Relaxed point defects in CdSn2As2 (R-3m)

Each is one defect in a periodic cell, named by the atoms that it adds and removes. Nearby atoms may have rearranged, and its site needn't be the most stable one. Unless it was free, the lattice is the bulk crystal's, which may come from another functional.

One Cd vacancy (As20Cd9Sn20), relaxed in r2SCAN+rVV10:
49
Lattice="4.0352 4.6594 8.5933 10.088 -3.4946 0 -4.0352 9.3189 -8.5933" pbc="T T T"
As -1.973 8.142 -6.885
As 1.989 8.173 -6.863
Sn 6.057 3.517 -5.478
Sn 4.055 6.985 -5.473
Sn -2.032 10.47 -5.463
Sn -0.037 7.009 -5.416
Sn 3.99 2.297 -3.174
Sn 8.066 2.325 -3.17
Sn 2.01 5.816 -3.171
Sn 6.038 5.816 -3.199
Sn 4.036 9.314 -3.18
Sn -0.001 9.351 -3.171
As 2.049 1.175 -1.706
As 6.043 1.158 -1.712
As 4.043 4.646 -1.721
As -0.001 4.681 -1.702
As 8.057 4.667 -1.734
As 6.044 8.12 -1.73
As 2.017 8.157 -1.716
As 0 11.604 -1.717
Cd 4.012 -0.003 -0.006
Cd 8.069 -0.033 0.006
Cd 2.005 3.463 0.004
Cd 6.055 3.498 -0.004
Cd 0 6.989 0
Cd 4.033 6.986 0.004
Cd 8.083 7.02 -0.004
Cd 2.019 10.516 -0.006
Cd 6.076 10.486 0.006
As 10.088 -1.12 1.717
As 8.071 2.327 1.716
As 4.044 2.363 1.73
As 2.031 5.816 1.734
As 6.045 5.838 1.721
As 10.089 5.803 1.702
As 4.045 9.325 1.712
As 8.039 9.309 1.706
Sn 10.089 1.133 3.171
Sn 6.052 1.17 3.18
Sn 4.05 4.668 3.199
Sn 8.078 4.668 3.171
Sn 2.022 8.159 3.17
Sn 6.098 8.187 3.174
Sn 10.125 3.475 5.416
Sn 12.12 0.014 5.463
Sn 6.033 3.499 5.473
Sn 4.031 6.967 5.478
As 8.099 2.31 6.863
As 12.06 2.342 6.885
